Relaxed point defects in Hf5Si3N (P63/mcm)

Each is one defect in a periodic cell, named by the atoms that it adds and removes. Nearby atoms may have rearranged, and its site needn't be the most stable one. Unless it was free, the lattice is the bulk crystal's, which may come from another functional.

One interstitial He atom (HeHf30N6Si18), relaxed in r2SCAN with the lattice free:
55
Lattice="7.7892 0.0001 5.5412 -3.9187 6.7518 5.5753 -3.9188 -6.7517 5.5752" pbc="T T T"
Hf -0.931 -1.583 1.367
Hf 1.819 0.039 1.38
N -0.013 0.058 2.757
Hf 0.904 -1.583 4.146
Hf -1.846 0.039 4.133
Si 3.142 0.009 4.13
Si -1.598 -2.726 4.213
Hf 0.919 1.539 4.319
Si -1.693 2.778 4.46
N -0.011 0.007 5.565
Si -2.253 -3.974 6.629
Hf -0.937 -1.556 6.917
Si -3.189 0.024 6.937
Si 4.62 0.009 6.924
Si -2.348 4.025 6.876
Si 1.561 -2.722 6.954
Hf 1.831 0.002 6.971
Hf -0.95 1.608 7.001
Si 1.574 2.742 6.973
Hf -0.093 -4.479 8.299
He -3.934 -4.236 8.332
Hf -3.932 -2.175 8.332
Hf 3.886 -2.237 8.31
N -0.027 0.003 8.334
Hf -3.932 2.273 8.332
Hf 3.936 2.273 8.331
Hf -0.042 4.515 8.32
Si 2.27 -4.01 9.657
Si -1.625 -2.729 9.723
Hf 0.883 -1.58 9.707
Si -4.675 0.024 9.726
Hf -1.865 0.008 9.726
Si 3.132 0.017 9.689
Hf 0.891 1.605 9.724
Si -1.593 2.746 9.692
Si 2.283 4.03 9.676
Hf -0.037 -4.496 11.103
Hf -3.906 -2.224 11.121
Hf 3.831 -2.224 11.084
N -0.038 0.006 11.102
Hf -3.858 2.257 11.087
Hf 3.783 2.257 11.118
Hf -0.037 4.509 11.103
Hf 2.925 -5.213 12.31
Si 1.55 -2.728 12.483
Hf -0.958 -1.58 12.498
Si -3.207 0.017 12.516
Hf 1.789 0.009 12.479
Hf -0.966 1.605 12.481
Si 1.518 2.746 12.513
N -0.048 0.003 13.871
Hf -1.906 0.002 15.235
Hf 0.876 1.608 15.204
Hf 0.863 -1.555 15.288
N -0.064 0.007 16.64

One interstitial F atom (FHf40N8Si24), relaxed in r2SCAN with the lattice free:
73
Lattice="-7.7881 -0.0073 -5.5518 15.5925 -0.0105 -0.0217 0.0091 -13.523 -0.029" pbc="T T T"
Hf -3.961 -11.305 -5.569
Hf 0.098 -8.979 -5.565
Hf 6.877 -11.921 -4.486
Si 5.486 -9.489 -4.398
Hf 6.862 -1.721 -4.367
Si 9.402 -2.794 -4.251
Hf -5.86 -0.05 -4.326
Si 4.685 -0.064 -4.251
Si 9.388 -10.864 -4.168
Si -2.294 -9.519 -4.238
Hf -4.798 -8.379 -4.202
Hf 3.015 -8.367 -4.21
Hf -2.044 -6.783 -4.202
Hf 5.756 -6.794 -4.225
Si 8.542 -6.831 -4.164
Hf -4.802 -5.208 -4.197
Hf 3.004 -5.203 -4.202
Si -2.299 -4.054 -4.208
Si 5.491 -4.084 -4.239
Si 1.599 -2.773 -4.195
Hf -0.895 -1.63 -4.194
Si -3.123 -0.031 -4.187
Hf 1.869 -0.03 -4.205
Hf -0.885 -11.934 -4.14
Si 1.658 -10.808 -4.139
Si 0.769 -6.777 -4.142
F 7.961 -0.339 -2.889
Hf -3.857 -11.302 -2.813
Hf 4.134 -11.257 -2.811
Hf 7.678 -9.172 -2.805
Hf 0.018 -9.051 -2.813
N -3.867 -6.792 -2.809
N 3.928 -6.785 -2.819
Hf 0.02 -4.531 -2.814
Hf 7.818 -4.526 -2.83
Hf -3.893 -2.281 -2.811
Hf 3.933 -2.29 -2.824
N 0.019 -0.045 -2.826
N 6.699 -11.667 -2.397
Hf 0.969 -11.964 -1.489
Si 2.36 -9.534 -1.534
Si 10.123 -9.53 -1.5
Hf 12.628 -8.389 -1.467
Si 7.08 -6.798 -1.515
Hf 0.948 -1.631 -1.456
Hf -1.849 -0.045 -1.467
Si 3.188 -0.015 -1.466
Si -1.548 -10.815 -1.441
Hf 4.817 -8.332 -1.423
Si -0.71 -6.797 -1.432
Hf 2.082 -6.784 -1.415
Hf 9.886 -6.804 -1.433
Hf 4.841 -5.184 -1.429
Hf 12.633 -5.218 -1.445
Si 2.342 -4.053 -1.419
Si 10.147 -4.09 -1.421
Si -1.565 -2.777 -1.435
Si 6.254 -2.74 -1.41
Si 10.933 -0.028 -1.428
Hf 5.936 -13.485 -1.33
Hf 8.708 -11.863 -1.34
Hf 8.796 -1.729 -1.32
Si 6.171 -10.68 -0.984
N 7.818 -13.523 -0.141
Hf 11.708 -11.305 -0.06
N 11.699 -6.789 -0.053
Hf 11.706 -2.289 -0.055
Hf 0.065 -9.063 -0.031
N 3.906 -6.781 -0.031
Hf 0.016 -4.551 -0.037
Hf 7.816 -4.565 -0.044
Hf 3.915 -2.267 -0.044
N 0.034 -0.046 -0.019

One interstitial H atom (HHf40N8Si24), relaxed in r2SCAN with the lattice free:
73
Lattice="-7.7953 -0.0042 5.5308 -15.5987 0.005 -0.0108 0.0043 -13.5118 0.0156" pbc="T T T"
Hf -11.668 -11.253 0.026
Hf -3.828 -11.3 0.042
Hf -15.586 -9.032 0.01
Hf -7.805 -8.996 0.024
N -11.668 -6.752 0.008
N -3.873 -6.752 0.022
Hf -7.779 -4.503 0.01
Hf -11.675 -2.252 0.007
Hf -3.868 -2.248 0.012
N -15.58 0.004 0.004
N -7.778 -0.001 0.008
Si -14.881 -6.71 1.213
Si -10.932 -13.505 1.408
Hf -16.484 -11.924 1.404
Hf -8.687 -11.919 1.406
Si -13.993 -10.775 1.391
Si -6.182 -10.767 1.354
Si -10.099 -9.489 1.43
Si -2.294 -9.497 1.441
Hf -12.583 -8.33 1.376
Hf -4.791 -8.347 1.415
Hf -9.842 -6.755 1.397
Si -7.036 -6.755 1.397
Hf -2.043 -6.759 1.403
Hf -12.601 -5.162 1.381
Hf -4.79 -5.163 1.404
Si -10.099 -4.022 1.4
Si -2.296 -4.02 1.418
Si -13.996 -2.728 1.392
Si -6.195 -2.737 1.393
Hf -16.491 -1.585 1.388
Hf -8.694 -1.587 1.391
Hf -13.738 0.002 1.388
Hf -5.939 0.001 1.393
Si -3.129 -0.01 1.422
N -7.766 -13.508 2.79
Hf -19.482 -11.259 2.79
Hf -11.697 -11.243 2.799
Hf -15.553 -9 2.783
Hf -7.763 -9.002 2.788
H -13.897 -8.038 2.783
N -19.472 -6.751 2.775
N -11.688 -6.764 2.78
Hf -15.559 -4.533 2.764
Hf -7.775 -4.516 2.773
Hf -11.679 -2.252 2.772
Hf -19.475 -2.244 2.772
N -15.57 -0.002 2.773
Si -9.348 -10.786 4.142
Hf -21.309 -6.752 4.146
Si -21.051 -4.015 4.139
Si -17.148 -2.743 4.144
Si -9.358 -2.729 4.129
Si -12.415 -0.005 4.148
Hf -14.659 -11.932 4.171
Hf -6.853 -11.93 4.178
Si -17.152 -10.779 4.151
Si -21.048 -9.491 4.169
Hf -10.751 -8.355 4.177
Hf -18.548 -8.342 4.157
Si -16.311 -6.756 4.168
Hf -13.488 -6.755 4.185
Si -8.503 -6.756 4.219
Hf -18.552 -5.163 4.157
Hf -10.751 -5.169 4.161
Si -13.249 -4.021 4.168
Hf -14.657 -1.594 4.158
Hf -6.855 -1.59 4.16
Si -20.215 0.002 4.159
Hf -17.412 -0.006 4.156
Hf -9.607 -0.004 4.158
Si -13.236 -9.558 4.356
Hf -7.787 -4.454 5.53

One interstitial Co atom (CoHf40N8Si24), relaxed in r2SCAN with the lattice free:
73
Lattice="-7.7775 0.0105 5.5683 -15.5599 0.0387 -0.006 0.0335 -13.5865 0.021" pbc="T T T"
Hf -0.041 -9.104 0.014
Hf -7.759 -4.449 0.027
Hf -3.884 -2.308 0.004
N -15.564 0.001 0.001
N -7.818 -0.093 0.054
Si -13.797 -10.861 0.869
Si -14.816 -6.691 1.107
Hf -16.385 -11.994 1.343
Si -7.063 -6.795 1.337
Hf -2.125 -6.764 1.329
Si -3.136 -0.018 1.34
Si -6.18 -10.875 1.377
Hf -12.601 -8.365 1.42
Hf -4.813 -8.4 1.358
Hf -9.848 -6.779 1.431
Hf -12.569 -5.179 1.379
Hf -4.824 -5.183 1.399
Si -10.093 -4.031 1.419
Si -13.984 -2.75 1.437
Si -6.191 -2.752 1.446
Hf -16.473 -1.597 1.405
Hf -8.699 -1.607 1.415
Hf -13.734 0.013 1.412
Si -10.938 0.011 1.351
Hf -5.916 -0.044 1.444
Hf -8.658 -12.02 1.455
Si -10.068 -9.522 1.541
Si -2.323 -9.511 1.485
Si -2.315 -4.057 1.458
Hf -3.85 -11.356 2.769
Hf -11.775 -11.307 2.758
Co -14.679 -10.497 2.791
Hf -7.705 -9.06 2.793
Hf -15.669 -8.481 2.773
N -11.678 -6.756 2.778
N -3.904 -6.793 2.777
Hf -15.563 -4.642 2.79
Hf -7.776 -4.548 2.79
Hf -19.44 -2.211 2.787
Hf -11.667 -2.238 2.781
N -15.542 -0.056 2.803
N -7.772 -0.03 2.799
Si -16.966 -10.772 3.841
Hf -6.816 -12.013 4.098
Si -9.349 -10.842 4.066
Hf -21.277 -6.766 4.137
Si -13.235 -4.044 4.119
Si -17.131 -2.757 4.133
Si -9.358 -2.742 4.136
Si -13.222 -9.485 4.197
Hf -10.755 -8.388 4.162
Hf -18.532 -8.322 4.174
Si -8.504 -6.79 4.217
Hf -13.462 -6.748 4.221
Hf -18.546 -5.172 4.177
Hf -10.743 -5.179 4.167
Si -21.021 -4.008 4.151
Hf -14.628 -1.656 4.179
Hf -6.85 -1.596 4.206
Si -20.157 0.033 4.211
Hf -17.377 -0.016 4.158
Si -12.38 -0.014 4.21
Hf -9.605 -0.008 4.185
Si -20.979 -9.548 4.28
Hf -14.602 -12.182 4.408
Si -16.293 -6.693 4.518
Hf -19.163 -11.26 5.52
Hf -15.612 -9.136 5.546
Hf -11.59 -11.303 5.572
N -19.444 -6.761 5.57
N -11.672 -6.777 5.558
Hf -7.8 -4.466 5.554
Hf -19.443 -2.256 5.567

One interstitial O atom (Hf40N8OSi24), relaxed in r2SCAN with the lattice free:
73
Lattice="-7.7802 -0.0003 5.5483 -15.5747 -0.0215 -0.0192 -0.0186 -13.5135 -0.0244" pbc="T T T"
Hf -0.026 -4.56 -0.006
Hf -8.046 -4.495 -0.001
Hf -11.516 -2.458 0.004
Hf -3.9 -2.301 -0.006
N -0.018 -0.039 0
N -10.513 -4.815 0.385
Hf -16.52 -11.993 1.342
Hf -4.849 -8.39 1.348
Si -7.105 -6.781 1.31
Hf -2.065 -6.818 1.314
Hf -12.56 -5.202 1.343
Hf -4.859 -5.217 1.317
Si -13.973 -2.812 1.286
Si -6.245 -2.786 1.252
Hf -16.494 -1.655 1.325
Si -10.95 -0.06 1.277
Hf -8.735 -11.953 1.352
Si -14.031 -10.852 1.352
Si -6.241 -10.819 1.359
Si -10.14 -9.533 1.383
Si -2.342 -9.543 1.365
Hf -12.658 -8.461 1.372
Si -14.844 -6.816 1.362
Hf -9.88 -6.755 1.369
Si -2.339 -4.067 1.366
Hf -8.685 -1.575 1.397
Hf -13.756 -0.068 1.376
Hf -5.955 -0.036 1.391
Si -3.17 -0.047 1.369
Si -10.039 -3.92 1.849
Hf -11.712 -11.351 2.737
Hf -3.92 -11.323 2.745
Hf -15.595 -9.076 2.728
Hf -7.812 -9.035 2.734
N -11.694 -6.775 2.7
N -3.938 -6.814 2.741
Hf -15.57 -4.563 2.743
Hf -7.702 -4.546 2.787
Hf -3.958 -2.313 2.769
Hf -11.763 -2.22 2.791
N -15.563 -0.046 2.751
N -7.779 -0.031 2.777
Hf -18.552 -5.202 3.89
Si -17.141 -2.743 3.907
Hf -14.68 -11.965 4.133
Hf -6.883 -11.972 4.137
Si -17.175 -10.84 4.094
Si -9.385 -10.817 4.117
Si -21.076 -9.569 4.084
Si -13.275 -9.538 4.135
Hf -18.566 -8.436 4.074
Hf -10.789 -8.389 4.124
Hf -21.345 -6.835 4.078
Si -16.341 -6.835 4.071
Hf -13.536 -6.801 4.112
Si -8.548 -6.798 4.127
Si -9.368 -2.766 4.131
Hf -14.675 -1.615 4.145
Hf -17.409 -0.048 4.131
Hf -10.789 -5.193 4.194
Si -21.049 -4.102 4.186
Si -13.326 -4.055 4.226
Hf -6.867 -1.625 4.154
Si -20.192 -0.093 4.205
Si -12.433 -0.029 4.221
Hf -9.623 -0.033 4.156
Hf -19.49 -11.297 5.502
Hf -11.698 -11.292 5.517
Hf -15.612 -9.058 5.506
Hf -7.802 -9.045 5.518
O -19.6 -7.025 5.504
N -11.702 -6.817 5.505
N -15.587 -0.038 5.536

One interstitial P atom (Hf40N8PSi24), relaxed in r2SCAN with the lattice free:
73
Lattice="-7.7902 0.0069 -5.5942 15.6022 0.0211 -0.0296 -0.0183 -13.5303 0.0406" pbc="T T T"
Hf 3.878 -11.327 -5.561
Hf 7.79 -9.056 -5.562
Hf -7.764 -4.536 -5.559
Hf 3.812 -2.277 -5.601
N 7.816 -0.005 -5.612
Hf -3.933 -11.351 -5.549
Hf -0.028 -9.013 -5.547
N 3.86 -6.79 -5.455
Si -2.246 -3.884 -4.707
Hf -4.919 -8.517 -4.35
Hf -2.051 -6.695 -4.301
Hf -4.777 -5.122 -4.278
Hf -0.886 -1.53 -4.267
Hf 6.855 -11.976 -4.173
Hf -0.948 -11.942 -4.16
Si 1.55 -10.806 -4.181
Si 9.341 -10.847 -4.162
Si -2.357 -9.519 -4.189
Si 8.531 -6.779 -4.195
Si 5.466 -4.03 -4.213
Hf 1.838 -0.007 -4.208
Si 4.63 -0.028 -4.187
Hf 9.62 -0.025 -4.233
Si 5.46 -9.54 -4.14
Hf 2.947 -8.382 -4.119
Si 0.694 -6.752 -4.086
Hf 5.726 -6.797 -4.11
Hf 2.949 -5.196 -4.105
Si 9.413 -2.752 -4.094
Hf 6.886 -1.606 -4.149
Si -3.169 -0.041 -4.062
Si 1.542 -2.762 -4.045
N -2.661 -4.659 -3.165
Hf 3.874 -11.296 -2.763
Hf 11.677 -11.267 -2.769
Hf 7.782 -9.046 -2.76
P 11.608 -6.928 -2.751
N 3.879 -6.8 -2.757
Hf -0.305 -4.456 -2.798
Hf 7.778 -4.532 -2.801
Hf -3.682 -2.481 -2.804
Hf 3.897 -2.272 -2.803
N -0.018 -0.022 -2.799
N 7.775 -0.011 -2.812
Hf -0.05 -9.046 -2.747
Hf 4.783 -5.176 -1.457
Si 2.24 -4.028 -1.499
Si 10.095 -4.029 -1.473
Si 10.976 -0.052 -1.506
Si 3.131 -0.012 -1.47
Hf 0.888 -11.966 -1.365
Hf 8.694 -11.97 -1.368
Si 2.294 -9.536 -1.394
Hf 4.79 -8.376 -1.389
Hf 2.043 -6.781 -1.379
Si 7.017 -6.781 -1.4
Si 6.215 -2.734 -1.378
Hf 0.88 -1.59 -1.404
Hf 8.712 -1.587 -1.411
Hf -1.838 -0.039 -1.384
Hf 5.948 -0.003 -1.418
Si -1.598 -10.862 -1.328
Si 6.188 -10.808 -1.33
Si 10.082 -9.548 -1.326
Si -0.742 -6.818 -1.264
Hf 12.66 -8.476 -1.163
Hf 9.737 -6.781 -1.17
Hf 12.61 -5.17 -1.144
Si 14.018 -2.714 -1.081
N 3.881 -6.744 -0.046
Hf 7.888 -4.509 -0.017
Hf 3.804 -2.189 -0.021
N 7.804 0 -0.022

One interstitial Al atom (AlHf40N8Si24), relaxed in r2SCAN with the lattice free:
73
Lattice="-7.8007 0.0366 -5.5965 15.6034 -0.009 -0.0028 0.0078 -13.5649 0.0764" pbc="T T T"
N -3.973 -6.771 -5.553
Hf -3.9 -2.204 -5.58
N 7.821 0.015 -5.566
N 0.019 -13.525 -5.503
Hf 3.907 -11.285 -5.48
Hf -4.002 -11.243 -5.478
Hf 0.028 -9.007 -5.489
N 3.87 -6.754 -5.519
Hf -7.545 -9.399 -5.379
Hf -2.124 -6.729 -4.375
Si 1.631 -2.669 -4.377
Si -2.313 -9.509 -4.178
Si 0.748 -6.718 -4.187
Hf 2.978 -5.149 -4.188
Si -2.315 -3.977 -4.25
Si 9.385 -2.754 -4.193
Hf 6.885 -1.604 -4.182
Hf -0.903 -1.536 -4.2
Si 4.654 -0.001 -4.177
Hf 9.642 -0.018 -4.167
Si -3.145 -13.534 -4.115
Hf 1.855 -13.531 -4.11
Hf 6.912 -12.005 -4.079
Hf -0.908 -11.943 -4.092
Si 5.507 -9.544 -4.117
Hf -4.791 -8.372 -4.071
Hf 2.976 -8.368 -4.133
Si 8.575 -6.814 -4.061
Hf -4.816 -5.163 -4.137
Si 5.476 -4.03 -4.133
Si 1.591 -10.789 -4.04
Hf 5.628 -6.778 -3.866
Si 9.465 -10.878 -3.79
Hf 0.12 -4.225 -2.88
Hf 7.805 -4.523 -2.781
Hf 3.841 -2.261 -2.787
Hf -3.88 -2.25 -2.79
N 0.004 -0.003 -2.787
N 7.804 -0.022 -2.768
Hf -3.789 -11.3 -2.666
Hf 3.948 -11.339 -2.695
Hf -0.045 -9.01 -2.657
N 3.824 -6.766 -2.699
N 11.7 -6.783 -2.734
Hf 7.785 -9.066 -2.645
Si -0.681 -6.469 -2.317
Si 2.344 -9.555 -1.465
Hf 2.026 -6.788 -1.351
Hf 4.797 -5.154 -1.366
Si 10.157 -4.034 -1.397
Si -1.567 -2.73 -1.402
Si 6.202 -2.747 -1.414
Hf 0.925 -1.573 -1.368
Hf 8.729 -1.6 -1.414
Hf -1.828 -0.004 -1.374
Si 3.164 0.002 -1.363
Hf 5.972 -0.005 -1.383
Si 10.985 -0.009 -1.375
Hf 0.93 -12.018 -1.327
Si 10.155 -9.552 -1.324
Hf 4.802 -8.408 -1.298
Hf 12.64 -8.348 -1.343
Si 7.041 -6.784 -1.335
Hf 9.874 -6.786 -1.337
Hf 12.666 -5.249 -1.331
Si 2.326 -4.027 -1.297
Hf 8.735 -11.982 -1.246
Si -1.549 -10.837 -1.202
Si 6.21 -10.827 -1.212
Al 14.912 -7.201 -0.297
Hf -0.024 -4.553 -0.01
Hf 7.809 -4.511 -0.035
Hf 11.765 -2.278 0.001

One interstitial S atom (Hf40N8SSi24), relaxed in r2SCAN with the lattice free:
73
Lattice="-7.7886 -0.0043 -5.5873 15.5984 -0.0241 -0.0287 0.0209 -13.5322 -0.0384" pbc="T T T"
Hf -3.891 -11.284 -5.609
Hf 3.92 -11.241 -5.627
Hf 0.012 -8.973 -5.621
N -0.005 -13.51 -5.54
Si -6.126 -2.89 -4.72
Hf 6.808 -11.795 -4.452
Si 4.662 -13.521 -4.285
Si 9.375 -10.799 -4.305
Hf 5.733 -6.744 -4.255
Hf -4.772 -5.237 -4.274
Hf 6.932 -1.675 -4.331
Hf -5.933 -0.069 -4.321
Hf 1.862 -13.504 -4.176
Hf -0.923 -11.914 -4.18
Si 1.595 -10.76 -4.2
Si -2.318 -9.493 -4.234
Si 5.47 -9.452 -4.23
Hf -4.815 -8.356 -4.224
Hf 2.988 -8.323 -4.235
Hf -2.045 -6.762 -4.235
Si 0.743 -6.739 -4.211
Hf 2.999 -5.159 -4.18
Si 1.58 -2.734 -4.227
Si 8.545 -6.755 -4.124
Si -2.342 -4.008 -4.08
Si 5.522 -4.017 -4.134
Hf -0.94 -1.573 -4.136
Si -3.192 -0.013 -4.117
N 9.046 -2.102 -3.232
N 11.696 -6.773 -2.853
Hf 8.017 -4.325 -2.864
Hf 11.418 -2.332 -2.856
N 0.012 -13.501 -2.82
S 7.723 -13.352 -2.822
Hf 3.922 -11.264 -2.825
Hf 11.667 -11.281 -2.843
Hf 0.011 -9.004 -2.828
Hf 7.808 -9.042 -2.835
N 3.891 -6.757 -2.838
Hf 0.01 -4.494 -2.83
Hf 3.899 -2.225 -2.83
Si 3.148 -13.521 -1.451
Hf 0.923 -11.921 -1.455
Si -1.577 -10.765 -1.475
Hf 12.619 -8.356 -1.464
Si -0.751 -6.756 -1.501
Si 7.088 -6.72 -1.527
Hf 12.598 -5.203 -1.457
Si -1.643 -2.74 -1.514
Si 6.215 -2.732 -1.496
Hf 0.899 -1.595 -1.481
Hf -1.828 -13.519 -1.446
Si 10.982 -13.504 -1.356
Si 6.216 -10.755 -1.382
Si 2.323 -9.493 -1.399
Si 10.133 -9.459 -1.419
Hf 4.828 -8.333 -1.437
Hf 2.066 -6.764 -1.442
Hf 9.873 -6.756 -1.435
Hf 4.827 -5.178 -1.436
Si 2.329 -4.031 -1.414
Hf 5.861 -13.512 -1.226
Hf 8.787 -11.818 -1.218
Hf 8.727 -1.613 -1.173
Si 10.132 -4.064 -1.14
Hf 15.584 -8.968 -0.057
N 3.918 -6.769 -0.05
Hf 15.521 -4.601 -0.084
Hf 4 -2.257 -0.05
N 11.718 -6.76 -0.047
Hf 7.724 -4.482 -0.039
Hf 11.728 -2.252 -0.027
N -0.007 -0.02 -0.047

One interstitial B atom (BHf40N8Si24), relaxed in r2SCAN with the lattice free:
73
Lattice="-7.7649 0 -5.5564 15.5636 0 -0.0454 0 -13.5038 0" pbc="T T T"
Hf 0.037 -9.005 -5.572
Hf 0.037 -4.536 -5.572
Hf -7.681 -8.983 -5.548
Hf -7.681 -4.557 -5.548
B -6.774 -6.77 -5.379
Si 5.504 -9.513 -4.317
Hf 3.024 -8.381 -4.261
Hf 3.024 -5.16 -4.261
Si 5.504 -4.028 -4.317
Hf 6.896 -11.95 -4.213
Hf -0.897 -11.929 -4.183
Si 1.613 -10.782 -4.158
Si 9.374 -10.784 -4.175
Si -2.322 -9.497 -4.223
Hf -4.863 -8.289 -4.222
Hf -2.06 -6.77 -4.201
Si 0.779 -6.77 -4.217
Hf 5.763 -6.77 -4.192
Hf -4.863 -5.251 -4.222
Si -2.322 -4.044 -4.223
Si 1.613 -2.759 -4.158
Si 9.374 -2.757 -4.175
Hf -0.897 -1.612 -4.183
Hf 6.896 -1.59 -4.213
Si -3.138 -0.018 -4.174
Hf 1.857 -0.018 -4.205
Si 4.66 -0.018 -4.191
Hf 9.642 -0.018 -4.242
Si 8.446 -6.77 -3.568
N 4.005 -6.77 -2.857
Hf -3.865 -11.257 -2.79
Hf 3.977 -11.264 -2.818
Hf 7.71 -9.146 -2.771
Hf -0.014 -9.012 -2.811
N -3.865 -6.77 -2.798
Hf -0.014 -4.528 -2.811
Hf 7.71 -4.395 -2.771
Hf -3.865 -2.284 -2.79
Hf 3.977 -2.277 -2.818
N 0.011 -0.018 -2.801
N 7.79 -0.018 -2.82
Hf 2.122 -6.77 -1.704
Si 2.343 -9.524 -1.544
Hf 12.619 -8.353 -1.464
Si 7.058 -6.77 -1.451
Hf 12.619 -5.188 -1.464
Si 2.343 -4.017 -1.544
Si 10.951 -0.018 -1.473
Hf 0.933 -11.937 -1.419
Hf 8.709 -11.944 -1.429
Si -1.554 -10.777 -1.355
Si 10.111 -9.518 -1.432
Hf 4.811 -8.357 -1.402
Si -0.653 -6.77 -1.362
Hf 4.811 -5.183 -1.402
Si 10.111 -4.023 -1.432
Si -1.554 -2.763 -1.355
Hf 0.933 -1.603 -1.419
Hf 8.709 -1.597 -1.429
Hf -1.812 -0.018 -1.405
Si 3.17 -0.018 -1.441
Hf 5.963 -0.018 -1.402
Si 6.201 -10.813 -1.289
Hf 9.88 -6.77 -1.339
Si 6.201 -2.728 -1.289
Hf 11.672 -11.296 -0.05
N 11.719 -6.77 -0.059
Hf 11.672 -2.245 -0.05
Hf 3.845 -11.269 -0.019
N 3.907 -6.77 -0.044
Hf 3.845 -2.271 -0.019
N 0.028 -0.018 -0.017
N 7.803 -0.018 -0.025

One interstitial C atom (CHf40N8Si24), relaxed in r2SCAN with the lattice free:
73
Lattice="-7.7711 0.0068 5.5624 -15.5675 -0.025 -0.0341 -0.0217 -13.5005 -0.0455" pbc="T T T"
Hf -3.913 -11.267 -0.035
Hf -11.996 -11.18 -0.034
Hf -15.325 -9.24 -0.027
Hf -7.784 -9.023 -0.031
N -11.699 -6.771 -0.035
N -3.91 -6.761 -0.019
Hf -7.793 -4.51 -0.029
C -14.361 -11.421 0.316
Si -11.006 -13.486 1.245
Si -10.138 -9.511 1.204
Si -14.83 -6.792 1.226
Hf -13.804 -13.451 1.284
Hf -16.41 -11.947 1.268
Hf -8.743 -11.943 1.286
Si -2.265 -9.512 1.262
Hf -4.801 -8.354 1.309
Si -7.052 -6.772 1.345
Hf -16.501 -1.645 1.339
Hf -5.942 -0.042 1.324
Si -6.221 -10.782 1.38
Hf -12.56 -8.281 1.438
Hf -9.842 -6.757 1.365
Hf -2.073 -6.767 1.391
Hf -12.603 -5.161 1.356
Hf -4.815 -5.185 1.376
Si -10.113 -4.029 1.372
Si -2.32 -4.036 1.381
Si -6.212 -2.762 1.379
Si -14.005 -2.75 1.379
Hf -8.721 -1.609 1.355
Si -3.146 -0.016 1.369
Si -13.926 -10.642 1.896
N -15.582 -13.489 2.694
Hf -19.412 -11.291 2.703
Hf -7.871 -9.019 2.747
N -19.443 -6.772 2.729
Hf -15.572 -4.57 2.738
Hf -11.686 -2.232 2.74
N -7.826 -0.057 2.711
Hf -11.573 -11.261 2.765
Hf -15.658 -8.92 2.773
N -11.657 -6.744 2.771
Hf -7.789 -4.548 2.756
Hf -3.882 -2.267 2.758
Si -5.472 -9.479 3.807
Hf -6.895 -11.957 3.906
Si -13.242 -9.475 4.127
Hf -18.575 -8.335 4.136
Hf -21.281 -6.784 4.122
Hf -18.543 -5.171 4.141
Si -21.037 -4.052 4.093
Si -13.25 -4.025 4.127
Si -17.137 -2.752 4.136
Si -9.375 -2.771 4.101
Hf -14.649 -1.601 4.132
Hf -6.865 -1.604 4.145
Si -20.183 -0.046 4.075
Hf -17.393 -0.015 4.119
Hf -14.681 -11.919 4.19
Si -17.213 -10.77 4.243
Si -9.365 -10.778 4.183
Hf -10.747 -8.338 4.154
Si -8.495 -6.799 4.248
Si -16.326 -6.75 4.212
Hf -13.514 -6.746 4.157
Hf -10.752 -5.185 4.152
Si -12.406 -0.008 4.176
Hf -9.604 -0.021 4.154
Hf -7.778 -4.482 5.542
Hf -19.474 -2.265 5.514
Hf -11.667 -2.265 5.536
N -7.853 -0.164 5.516
N -15.562 -0.038 5.523
